Relaxed crystal structures

RuOsB4 (Pmm2), relaxed in r2SCAN:
{"group": "Pmm2", "cell": {"a": 4.667, "b": 2.87, "c": 4.056}, "sites": [["Os", "1a", 0, 0, 0.154], ["Ru", "1d", 0.5, 0.5, 0.8442], ["B", "2e", 0.1948, 0, 0.6375], ["B", "2f", 0.3058, 0.5, 0.3612]]}

MoOsB4 (Pmma), relaxed in r2SCAN:
{"group": "Pmma", "cell": {"a": 7.499, "b": 2.898, "c": 5.059}, "sites": [["Mo", "2e", 0.25, 0, 0.3325], ["Os", "2f", 0.25, 0.5, 0.8342], ["B", "4i", 0.548, 0, 0.333], ["B", "4j", 0.5454, 0.5, 0.834]]}

ReTcB4 (P-6m2), relaxed in r2SCAN:
{"group": "P-6m2", "cell": {"a": 2.898, "c": 7.443}, "sites": [["Re", "1c", "1/3", "2/3", 0], ["Tc", "1f", "2/3", "1/3", 0.5], ["B", "2h", "1/3", "2/3", 0.2987], ["B", "2i", "2/3", "1/3", 0.2027]]}

ReBeB4 (P-6m2), relaxed in r2SCAN:
{"group": "P-6m2", "cell": {"a": 2.942, "c": 6.406}, "sites": [["Re", "1c", "1/3", "2/3", 0], ["Be", "1f", "2/3", "1/3", 0.5], ["B", "2h", "1/3", "2/3", 0.353], ["B", "2i", "2/3", "1/3", 0.2288]]}

MoBeB4 (P-6m2), relaxed in r2SCAN:
{"group": "P-6m2", "cell": {"a": 2.954, "c": 6.582}, "sites": [["Mo", "1c", "1/3", "2/3", 0], ["Be", "1f", "2/3", "1/3", 0.5], ["B", "2h", "1/3", "2/3", 0.3409], ["B", "2i", "2/3", "1/3", 0.2338]]}

ReMnB4 (P-6m2), relaxed in r2SCAN:
{"group": "P-6m2", "cell": {"a": 2.854, "c": 7.201}, "sites": [["Re", "1c", "1/3", "2/3", 0], ["Mn", "1f", "2/3", "1/3", 0.5], ["B", "2h", "1/3", "2/3", 0.3089], ["B", "2i", "2/3", "1/3", 0.2119]]}

ReMnB4 (P-6m2), relaxed in PBE:
{"group": "P-6m2", "cell": {"a": 2.856, "c": 7.214}, "sites": [["Re", "1c", "1/3", "2/3", 0], ["Mn", "1f", "2/3", "1/3", 0.5], ["B", "2h", "1/3", "2/3", 0.3109], ["B", "2i", "2/3", "1/3", 0.2131]]}

ReIrB4 (P-6m2), relaxed in r2SCAN:
{"group": "P-6m2", "cell": {"a": 2.952, "c": 7.304}, "sites": [["Re", "1c", "1/3", "2/3", 0], ["Ir", "1f", "2/3", "1/3", 0.5], ["B", "2h", "1/3", "2/3", 0.3001], ["B", "2i", "2/3", "1/3", 0.1978]]}

ReOsB4 (P-6m2), relaxed in PBE:
{"group": "P-6m2", "cell": {"a": 2.92, "c": 7.411}, "sites": [["Re", "1c", "1/3", "2/3", 0], ["Os", "1f", "2/3", "1/3", 0.5], ["B", "2h", "1/3", "2/3", 0.2993], ["B", "2i", "2/3", "1/3", 0.1992]]}

MnOsB4 (P-6m2), relaxed in PBE:
{"group": "P-6m2", "cell": {"a": 2.859, "c": 7.12}, "sites": [["Os", "1c", "1/3", "2/3", 0], ["Mn", "1f", "2/3", "1/3", 0.5], ["B", "2h", "1/3", "2/3", 0.3162], ["B", "2i", "2/3", "1/3", 0.2125]]}
